Relaxed structures: Fm-3m Al(100) on I41/a BaMoO4(001)

4 cells of Al(100) on 1 of BaMoO4(001), with [01-1] along [100]; the film is strained by −0.7% and −0.7% in the plane and +0.9% along its normal. The learned potential PET-MAD placed the film on the substrate, for up to three pairs of terminations. DFT then relaxed up to 6 Å on each side of the interface, with the rest of the substrate held and the rest of the film rigid, and the same atoms of each slab alone.

The interface (Al24Ba6Mo6O24), relaxed in r2SCAN+rVV10:
60
Lattice="5.5882 0 0 0 5.5882 0 0 0 43.2" pbc="T T F"
O 4.354 2.029 6.605
O 1.219 3.564 6.604
Ba 2.793 5.587 7.541
Mo 5.584 2.792 7.596
O 0.779 1.482 8.534
O 4.805 4.098 8.543
O 3.495 1.492 9.705
O 2.093 4.094 9.706
Ba 5.588 0.001 10.685
Mo 2.795 2.794 10.688
O 1.496 2.102 11.679
O 4.093 3.486 11.679
O 4.093 0.692 12.85
O 1.496 4.896 12.85
Mo 2.794 0 13.842
Ba 0 2.794 13.842
O 2.102 1.299 14.835
O 3.486 4.29 14.835
O 4.896 1.299 16.006
O 0.692 4.29 16.006
Mo 0 0 16.999
Ba 2.794 2.794 16.999
O 1.299 0.692 17.991
O 4.29 4.896 17.991
O 4.29 2.102 19.163
O 1.299 3.486 19.163
Ba 2.801 5.583 20.135
Mo 0.003 2.789 20.156
O 0.743 1.511 21.146
O 4.856 4.056 21.162
O 3.618 1.474 22.251
O 1.994 4.096 22.251
Mo 2.815 2.79 23.142
Ba 0.019 5.586 23.284
O 3.949 3.614 24.348
O 1.688 1.968 24.354
Al 1.555 1.637 26.188
Al 4.091 3.935 26.185
Al 4.383 1.108 26.559
Al 1.263 4.467 26.558
Al 0.031 2.787 28.378
Al 2.825 2.786 28.366
Al 2.826 5.579 28.465
Al 0.032 5.581 28.618
Al 1.43 1.394 30.505
Al 4.205 1.421 30.539
Al 1.448 4.152 30.539
Al 4.223 4.179 30.505
Al 0.033 2.787 32.56
Al 2.827 2.787 32.56
Al 0.033 5.581 32.56
Al 2.827 5.581 32.56
Al 1.427 1.388 34.585
Al 4.221 1.388 34.585
Al 1.427 4.182 34.585
Al 4.221 4.182 34.585
Al 0.031 2.784 36.624
Al 2.825 2.784 36.624
Al 0.031 5.578 36.624
Al 2.825 5.578 36.624

The strained slab of Fm-3m Al(100) alone (Al24), relaxed in r2SCAN+rVV10:
24
Lattice="5.5882 0 0 0 5.5882 0 0 0 24" pbc="T T F"
Al 1.437 1.388 6.865
Al 4.231 1.388 6.865
Al 1.437 4.182 6.865
Al 4.231 4.182 6.865
Al 0.04 2.785 8.89
Al 2.834 2.785 8.89
Al 0.04 5.579 8.89
Al 2.834 5.579 8.89
Al 1.438 1.388 10.958
Al 4.232 1.388 10.958
Al 1.438 4.182 10.958
Al 4.232 4.182 10.958
Al 0.041 2.785 13.014
Al 2.835 2.785 13.014
Al 0.041 5.579 13.014
Al 2.835 5.579 13.014
Al 1.436 1.387 15.039
Al 4.23 1.387 15.039
Al 1.436 4.181 15.039
Al 4.23 4.181 15.039
Al 0.039 2.782 17.079
Al 2.833 2.782 17.079
Al 0.039 5.576 17.079
Al 2.833 5.576 17.079
